Relaxed structures from a DFT study of (2,4-dimethylpentadienyl)(ethylcyclopentadienyl)ruthenium adsorbed on Si0.5Ge0.5(100)-(2×1), with one H on each dimer atom

They can include metastable forms and reference structures, such as a clean host or a free molecule. Learned potentials proposed many of the starting structures, and made any amorphous part.

A slab (C14Ge28H44RuSi28), relaxed in r2SCAN+rVV10 with the first 32 atoms held:
115
Lattice="11.0667 0 0 0 11.0667 0 0 0 35" pbc="T T F"
H 3.598 0.842 5.015
H 9.121 0.841 5.006
H 4.704 1.916 5.021
H 10.257 1.954 5.036
H 0.807 3.582 5.037
H 6.372 3.599 5.017
H 1.93 4.685 5.029
H 7.483 4.721 5.046
H 9.133 6.326 5.044
H 3.584 6.371 5
H 4.724 7.489 5.036
H 10.237 7.505 5.044
H 0.831 9.102 5.049
H 6.342 9.119 5.042
H 1.928 10.234 5.017
H 7.467 10.225 5.018
Ge 2.767 0 5.959
Ge 8.3 0 5.959
Si 0 2.767 5.959
Ge 5.533 2.767 5.959
Ge 2.767 5.533 5.959
Si 8.3 5.533 5.959
Si 0 8.3 5.959
Si 5.533 8.3 5.959
Si 1.383 1.383 7.343
Ge 6.917 1.383 7.343
Si 4.15 4.15 7.343
Ge 9.683 4.15 7.343
Si 1.383 6.917 7.343
Si 6.917 6.917 7.343
Ge 4.15 9.683 7.343
Ge 9.683 9.683 7.343
Si 2.725 2.807 8.675
Si 0.052 5.51 8.703
Ge 5.531 5.534 8.72
Ge 2.753 8.279 8.742
Si 8.258 8.303 8.688
Si 5.548 11.048 8.715
Ge 11.064 0.045 8.76
Ge 8.334 2.74 8.786
Ge 4.117 1.386 9.988
Ge 9.666 6.897 9.983
Si 1.369 4.127 10.138
Si 6.931 4.162 10.055
Si 1.396 9.703 10.057
Si 9.716 1.399 10.229
Ge 4.159 6.918 10.221
Ge 6.905 9.667 10.168
Si 8.275 5.543 11.349
Ge 5.536 2.778 11.366
Ge 11.055 8.319 11.359
Si 2.765 11.062 11.359
Si 0.04 2.761 11.583
Ge 2.731 5.488 11.62
Si 5.533 8.307 11.637
Ge 8.339 11.061 11.632
Si 1.464 1.291 12.837
Ge 9.624 4.233 12.84
Si 6.984 6.838 12.836
Si 4.081 9.778 12.833
Ge 6.827 1.436 12.933
Ge 1.286 6.982 12.932
Si 9.78 9.607 12.899
Ge 4.226 4.071 12.954
Si 4.992 0.457 14.111
Si 6.07 5.076 14.11
Si 10.501 6.055 14.114
Ge 8.787 7.79 14.107
Ge 2.269 8.876 14.119
Si 0.505 10.584 14.065
Ge 3.263 2.183 14.167
Ge 7.777 3.321 14.16
H 5.349 0.034 15.498
H 5.749 5.497 15.507
H 10.803 5.648 15.515
H 8.37 8.154 15.541
H 0.132 10.972 15.457
H 2.855 2.56 15.601
H 8.19 2.985 15.603
H 2.689 8.542 15.558
H 0.13 3.037 15.712
H 2.024 5.588 15.787
H 3.622 4.989 16.385
C 2.61 5.266 16.645
C 0.163 2.913 16.786
H 1.474 1.124 17.035
H 0.689 7.087 17.05
H 4.421 3.739 17.426
C 0.878 1.904 17.483
H 9.955 4.595 17.518
C 10.587 3.751 17.747
H 1.956 8.046 17.803
C 2.308 5.937 17.868
C 1.379 7.12 17.895
Ru 1.724 3.858 18.046
C 3.82 3.352 18.238
H 4.069 2.326 18.501
H 0.8 7.174 18.817
C 0.683 2.12 18.883
C 10.9 3.259 19.056
C 2.782 5.434 19.118
C 3.417 4.173 19.333
H 1.081 1.509 19.68
H 9.474 5.6 19.669
H 2.429 5.95 20.007
C 10.333 3.726 20.36
H 0.015 5.751 20.378
H 9.373 3.219 20.515
C 10.127 5.231 20.463
C 3.513 3.67 20.748
H 3.445 2.582 20.772
H 10.989 3.384 21.167
H 4.481 3.945 21.18
H 2.728 4.083 21.385
H 9.671 5.497 21.417

A slab (C14Ge28H44RuSi28), relaxed in r2SCAN+rVV10 with the first 32 atoms held:
115
Lattice="11.0667 0 0 0 11.0667 0 0 0 35" pbc="T T F"
H 3.598 0.842 5.015
H 9.121 0.841 5.006
H 4.704 1.916 5.021
H 10.257 1.954 5.036
H 0.807 3.582 5.037
H 6.372 3.599 5.017
H 1.93 4.685 5.029
H 7.483 4.721 5.046
H 9.133 6.326 5.044
H 3.584 6.371 5
H 4.724 7.489 5.036
H 10.237 7.505 5.044
H 0.831 9.102 5.049
H 6.342 9.119 5.042
H 1.928 10.234 5.017
H 7.467 10.225 5.018
Ge 2.767 0 5.959
Ge 8.3 0 5.959
Si 0 2.767 5.959
Ge 5.533 2.767 5.959
Ge 2.767 5.533 5.959
Si 8.3 5.533 5.959
Si 0 8.3 5.959
Si 5.533 8.3 5.959
Si 1.383 1.383 7.343
Ge 6.917 1.383 7.343
Si 4.15 4.15 7.343
Ge 9.683 4.15 7.343
Si 1.383 6.917 7.343
Si 6.917 6.917 7.343
Ge 4.15 9.683 7.343
Ge 9.683 9.683 7.343
Si 2.725 2.805 8.675
Si 0.052 5.512 8.701
Ge 5.531 5.537 8.721
Ge 2.753 8.278 8.742
Si 8.257 8.303 8.688
Si 5.549 11.047 8.715
Ge -0.001 0.044 8.761
Ge 8.332 2.741 8.786
Ge 4.116 1.381 9.987
Ge 9.668 6.901 9.981
Si 1.37 4.128 10.135
Si 6.932 4.165 10.056
Si 1.396 9.699 10.059
Si 9.715 1.398 10.227
Ge 4.161 6.921 10.224
Ge 6.903 9.666 10.17
Si 8.284 5.544 11.348
Ge 5.532 2.78 11.36
Ge 11.051 8.322 11.364
Si 2.771 11.05 11.362
Si 0.039 2.763 11.576
Ge 2.726 5.496 11.619
Si 5.532 8.31 11.645
Ge 8.341 11.057 11.632
Si 1.457 1.285 12.818
Ge 9.636 4.239 12.842
Si 6.997 6.843 12.831
Ge 6.827 1.438 12.919
Ge 4.225 4.08 12.949
Ge 1.285 6.99 12.933
Si 9.78 9.61 12.911
Si 4.074 9.771 12.857
Si 4.997 0.468 14.107
Ge 3.251 2.182 14.141
Ge 7.785 3.317 14.145
Si 6.086 5.073 14.089
Si 10.517 6.051 14.131
Ge 8.797 7.786 14.12
Ge 2.255 8.87 14.147
Si 0.508 10.592 14.072
H 5.376 0.082 15.497
H 5.776 5.497 15.484
H 10.833 5.644 15.532
H 8.365 8.151 15.549
H 0.157 11.012 15.462
H 2.803 2.521 15.57
H 8.182 2.984 15.594
H 2.624 8.489 15.59
H 5.32 8.065 15.697
H 3.483 5.487 15.78
H 1.89 6.016 16.451
C 2.92 5.771 16.667
C 5.306 8.186 16.771
H 4.911 4.004 16.966
H 3.936 9.925 17.051
H 6.658 6.551 17.472
H 1.09 7.223 17.539
C 4.569 9.166 17.484
C 6.001 7.372 17.716
H 3.712 2.993 17.76
C 4.259 3.939 17.838
C 3.289 5.089 17.864
Ru 3.808 7.184 18.062
C 1.705 7.614 18.338
H 1.431 8.625 18.632
H 4.878 3.897 18.735
C 4.803 8.956 18.88
C 5.698 7.849 19.032
C 2.844 5.551 19.14
C 2.174 6.785 19.402
H 7.231 5.563 19.612
H 4.4 9.551 19.687
H 3.247 5.032 20.006
H 5.635 5.346 20.329
C 6.305 7.398 20.323
C 6.569 5.901 20.412
H 7.248 7.94 20.466
C 2.114 7.258 20.83
H 2.153 8.347 20.873
H 5.651 7.709 21.143
H 1.169 6.949 21.288
H 7.041 5.645 21.362
H 2.931 6.854 21.43

A slab (C14Ge28H44RuSi28), relaxed in r2SCAN+rVV10 with the first 32 atoms held:
115
Lattice="11.0667 0 0 0 11.0667 0 0 0 35" pbc="T T F"
H 3.598 0.842 5.015
H 9.121 0.841 5.006
H 4.704 1.916 5.021
H 10.257 1.954 5.036
H 0.807 3.582 5.037
H 6.372 3.599 5.017
H 1.93 4.685 5.029
H 7.483 4.721 5.046
H 9.133 6.326 5.044
H 3.584 6.371 5
H 4.724 7.489 5.036
H 10.237 7.505 5.044
H 0.831 9.102 5.049
H 6.342 9.119 5.042
H 1.928 10.234 5.017
H 7.467 10.225 5.018
Ge 2.767 0 5.959
Ge 8.3 0 5.959
Si 0 2.767 5.959
Ge 5.533 2.767 5.959
Ge 2.767 5.533 5.959
Si 8.3 5.533 5.959
Si 0 8.3 5.959
Si 5.533 8.3 5.959
Si 1.383 1.383 7.343
Ge 6.917 1.383 7.343
Si 4.15 4.15 7.343
Ge 9.683 4.15 7.343
Si 1.383 6.917 7.343
Si 6.917 6.917 7.343
Ge 4.15 9.683 7.343
Ge 9.683 9.683 7.343
Si 2.725 2.808 8.675
Si 0.052 5.513 8.701
Ge 5.532 5.533 8.722
Ge 2.754 8.276 8.742
Si 8.259 8.303 8.689
Si 5.549 11.046 8.713
Ge 11.065 0.044 8.761
Ge 8.331 2.741 8.787
Ge 4.118 1.382 9.983
Ge 9.67 6.901 9.984
Si 1.372 4.133 10.135
Si 6.93 4.161 10.061
Si 1.395 9.699 10.057
Si 9.715 1.398 10.227
Ge 4.161 6.917 10.225
Ge 6.902 9.664 10.168
Si 8.282 5.545 11.349
Ge 5.529 2.773 11.368
Ge 11.056 8.321 11.368
Si 2.77 11.054 11.354
Si 0.04 2.769 11.57
Ge 2.73 5.494 11.629
Si 5.534 8.303 11.643
Ge 8.337 11.056 11.629
Si 1.458 1.292 12.809
Ge 9.638 4.24 12.837
Si 6.99 6.834 12.836
Si 4.077 9.773 12.843
Ge 6.83 1.432 12.928
Ge 1.291 6.993 12.947
Si 9.774 9.608 12.906
Ge 4.23 4.076 12.96
Si 4.999 0.45 14.112
Ge 3.259 2.166 14.142
Ge 7.788 3.319 14.142
Si 6.082 5.071 14.106
Si 10.518 6.05 14.129
Ge 8.793 7.782 14.117
Ge 2.247 8.904 14.133
Si 0.493 10.61 14.058
H 5.346 0.041 15.506
H 5.758 5.453 15.508
H 10.836 5.637 15.526
H 8.368 8.15 15.548
H 0.15 11.028 15.451
H 2.821 2.468 15.585
H 8.2 2.981 15.588
H 2.62 8.616 15.594
H 3.239 6.32 15.652
H 2.453 4.726 15.995
H 4.631 7.403 16.142
C 2.885 5.633 16.41
H 5.336 3.093 16.608
C 5.016 7.26 17.143
H 6.076 7.488 17.227
C 5.244 3.497 17.605
C 2.278 6.087 17.62
H 0.957 4.404 17.782
H 7.117 4.681 17.838
H 0.148 5.964 17.841
Ru 4.282 5.424 18.042
C 1.042 5.422 18.164
H 3.271 2.692 18.31
C 6.192 4.322 18.266
C 4.235 7.574 18.293
C 2.906 7.073 18.441
C 4.148 3.292 18.507
H 1.043 5.39 19.255
H 4.708 9.406 19.294
H 2.416 7.287 19.388
C 4.839 8.33 19.445
H 5.911 8.141 19.503
C 5.699 4.621 19.57
C 4.429 3.98 19.731
H 6.204 5.227 20.307
H 4.385 8.063 20.401
H 2.562 3.688 20.683
C 3.592 3.92 20.97
H 3.263 6.038 21.237
H 3.933 3.072 21.578
C 3.624 5.186 21.815
H 4.637 5.418 22.149
H 3 5.079 22.703

A slab (C14Ge28H44RuSi28), relaxed in r2SCAN+rVV10 with the first 32 atoms held:
115
Lattice="11.0667 0 0 0 11.0667 0 0 0 35" pbc="T T F"
H 3.598 0.842 5.015
H 9.121 0.841 5.006
H 4.704 1.916 5.021
H 10.257 1.954 5.036
H 0.807 3.582 5.037
H 6.372 3.599 5.017
H 1.93 4.685 5.029
H 7.483 4.721 5.046
H 9.133 6.326 5.044
H 3.584 6.371 5
H 4.724 7.489 5.036
H 10.237 7.505 5.044
H 0.831 9.102 5.049
H 6.342 9.119 5.042
H 1.928 10.234 5.017
H 7.467 10.225 5.018
Ge 2.767 0 5.959
Ge 8.3 0 5.959
Si 0 2.767 5.959
Ge 5.533 2.767 5.959
Ge 2.767 5.533 5.959
Si 8.3 5.533 5.959
Si 0 8.3 5.959
Si 5.533 8.3 5.959
Si 1.383 1.383 7.343
Ge 6.917 1.383 7.343
Si 4.15 4.15 7.343
Ge 9.683 4.15 7.343
Si 1.383 6.917 7.343
Si 6.917 6.917 7.343
Ge 4.15 9.683 7.343
Ge 9.683 9.683 7.343
Si 2.725 2.807 8.676
Si 0.052 5.512 8.704
Ge 5.532 5.532 8.719
Ge 2.753 8.276 8.742
Si 8.26 8.302 8.689
Si 5.549 11.047 8.715
Ge 11.065 0.046 8.758
Ge 8.333 2.74 8.787
Ge 4.119 1.385 9.988
Ge 9.668 6.901 9.988
Si 1.369 4.128 10.139
Si 6.93 4.162 10.057
Si 1.396 9.702 10.053
Si 9.721 1.401 10.227
Ge 4.158 6.911 10.22
Ge 6.906 9.666 10.168
Ge 5.532 2.778 11.369
Si 8.279 5.54 11.35
Ge 11.059 8.327 11.364
Si 2.767 11.056 11.355
Si 0.041 2.765 11.584
Ge 2.729 5.488 11.628
Si 5.533 8.299 11.631
Ge 8.346 11.061 11.627
Si 1.464 1.287 12.828
Ge 9.633 4.242 12.847
Si 6.985 6.836 12.831
Si 4.081 9.766 12.827
Ge 6.838 1.437 12.924
Ge 1.282 6.986 12.937
Si 9.781 9.614 12.906
Ge 4.222 4.067 12.967
Si 5.015 0.435 14.093
Si 6.07 5.077 14.108
Si 10.507 6.061 14.127
Ge 8.788 7.79 14.102
Ge 2.263 8.883 14.124
Si 0.506 10.596 14.074
Ge 3.28 2.144 14.152
Ge 7.781 3.323 14.156
H 5.366 0.018 15.484
H 5.748 5.508 15.499
H 10.828 5.694 15.533
H 8.362 8.156 15.536
H 0.164 11.005 15.47
H 2.884 2.424 15.606
H 8.183 2.981 15.603
H 2.254 4.761 15.568
H 2.667 8.573 15.577
H 0.839 3.653 15.934
H 3.078 6.284 16.095
C 2.624 5.344 16.401
C 0.456 3.689 16.946
H 0.161 7.849 16.864
H 10.458 3.479 17.004
C 3.222 4.734 17.547
H 5.356 4.777 17.756
C 0.279 7.355 17.817
H 4.587 6.351 17.908
Ru 1.232 5.394 18.046
H 9.469 6.167 18.002
C 1.228 3.228 18.051
C 4.478 5.295 18.157
C 2.569 3.676 18.251
C 10.408 6.481 18.431
H 2.281 8.074 18.532
C 1.402 7.468 18.701
H 0.728 1.306 18.853
C 0.607 2.363 19.114
H 10.603 2.557 19.183
H 3.054 3.343 19.165
H 4.489 5.186 19.243
C 10.935 6.065 19.689
C 1.149 6.677 19.867
H 1.056 2.525 20.095
H 10.447 5.397 20.382
H 3.053 6.842 20.775
C 2.026 6.619 21.079
H 2.294 4.477 21.179
C 1.981 5.295 21.829
H 1.732 7.429 21.758
H 0.973 5.073 22.184
H 2.64 5.32 22.699

A slab (C14Ge28H44RuSi28), relaxed in r2SCAN+rVV10 with the first 32 atoms held:
115
Lattice="11.0667 0 0 0 11.0667 0 0 0 35" pbc="T T F"
H 3.598 0.842 5.015
H 9.121 0.841 5.006
H 4.704 1.916 5.021
H 10.257 1.954 5.036
H 0.807 3.582 5.037
H 6.372 3.599 5.017
H 1.93 4.685 5.029
H 7.483 4.721 5.046
H 9.133 6.326 5.044
H 3.584 6.371 5
H 4.724 7.489 5.036
H 10.237 7.505 5.044
H 0.831 9.102 5.049
H 6.342 9.119 5.042
H 1.928 10.234 5.017
H 7.467 10.225 5.018
Ge 2.767 0 5.959
Ge 8.3 0 5.959
Si 0 2.767 5.959
Ge 5.533 2.767 5.959
Ge 2.767 5.533 5.959
Si 8.3 5.533 5.959
Si 0 8.3 5.959
Si 5.533 8.3 5.959
Si 1.383 1.383 7.343
Ge 6.917 1.383 7.343
Si 4.15 4.15 7.343
Ge 9.683 4.15 7.343
Si 1.383 6.917 7.343
Si 6.917 6.917 7.343
Ge 4.15 9.683 7.343
Ge 9.683 9.683 7.343
Si 2.725 2.809 8.671
Si 0.048 5.515 8.707
Ge 5.531 5.534 8.718
Ge 2.762 8.271 8.744
Si 8.256 8.305 8.686
Si 5.547 11.048 8.721
Ge 0 0.04 8.755
Ge 8.33 2.742 8.787
Ge 4.119 1.399 9.99
Ge 9.652 6.9 9.988
Si 1.402 9.698 10.049
Si 1.381 4.136 10.133
Si 6.924 4.163 10.057
Si 9.715 1.39 10.216
Ge 4.17 6.913 10.232
Ge 6.896 9.652 10.173
Si 2.771 11.061 11.347
Ge 5.526 2.795 11.383
Si 8.25 5.553 11.357
Ge 11.062 8.314 11.351
Si 0.045 2.761 11.548
Ge 2.757 5.476 11.638
Ge 8.333 11.051 11.617
Si 5.548 8.282 11.669
Si 1.46 1.3 12.806
Ge 9.626 4.223 12.784
Si 4.078 9.773 12.828
Ge 6.832 1.433 12.914
Si 6.964 6.788 12.912
Ge 1.302 6.981 12.925
Si 9.781 9.606 12.881
Ge 4.279 4.111 13.018
Si 0.486 10.615 14.039
Si 4.995 0.453 14.097
Ge 3.263 2.182 14.134
Ge 7.791 3.325 14.11
Si 10.525 6.01 14.076
Ge 8.836 7.764 14.086
Ge 2.233 8.914 14.101
Si 6.061 5.1 14.36
H 3.421 6.129 15.188
H 4.739 7.782 15.294
H 0.142 11.015 15.439
H 5.344 0.037 15.494
H 8.354 2.841 15.463
H 10.799 5.549 15.468
H 2.825 2.459 15.589
H 8.535 8.141 15.551
H 2.612 8.645 15.565
H 6.483 8.109 15.71
C 5.534 7.695 16.022
H 7.075 6.097 16.067
C 3.594 5.774 16.212
H 3.118 4.791 16.26
H 6.05 2.629 16.488
H 0.966 6.983 16.588
Ru 5.709 5.594 16.705
C 6.063 3.419 17.223
H 8.184 4.121 17.204
C 2.995 6.729 17.203
C 5.224 7.688 17.393
C 1.53 6.676 17.475
C 7.19 4.202 17.61
H 1.202 5.656 17.702
C 3.806 7.617 17.788
H 3.961 3.452 17.946
C 4.965 3.845 18.012
H 7.217 8.245 17.995
H 1.249 7.335 18.299
C 6.191 8.326 18.355
H 5.949 9.392 18.439
H 3.439 8.328 18.525
C 6.77 5.115 18.62
C 5.384 4.874 18.896
H 7.404 5.824 19.129
H 6.136 7.905 19.36
H 3.518 5.484 19.695
C 4.563 5.429 20.01
H 4.87 6.453 20.235
H 4.353 3.542 21.07
C 4.687 4.563 21.267
H 5.722 4.513 21.609
H 4.079 4.969 22.077

The free adsorbate (C14H20Ru), relaxed in r2SCAN+rVV10:
35
C14H20Ru
Ru 0.33 -0.427 -0.74
C -1.914 -0.432 -0.903
C -1.534 -1.121 0.289
C -1.969 -0.816 1.688
C -2.187 0.666 1.966
C -0.718 -2.227 -0.108
C -0.601 -2.227 -1.539
C -1.341 -1.107 -2.016
H -2.521 0.459 -0.955
H -2.899 -1.362 1.891
H -1.225 -1.222 2.379
H -2.98 1.076 1.339
H -1.276 1.23 1.76
H -2.471 0.83 3.007
H -0.286 -2.956 0.563
H -0.078 -2.952 -2.142
H -1.432 -0.809 -3.05
C 1.373 0.808 -2.181
C 1.003 1.599 -1.052
C 0.091 2.786 -1.21
C 1.364 1.209 0.274
C 1.923 -0.046 0.659
C 1.888 -0.414 2.117
C 2.369 -0.985 -0.322
H 0.861 1.065 -3.105
H 2.393 0.486 -2.336
H -0.564 2.65 -2.071
H 0.679 3.692 -1.39
H -0.526 2.951 -0.325
H 0.964 1.821 1.078
H 1.106 0.122 2.659
H 2.848 -0.18 2.588
H 1.723 -1.486 2.236
H 3.056 -0.696 -1.105
H 2.552 -1.988 0.057
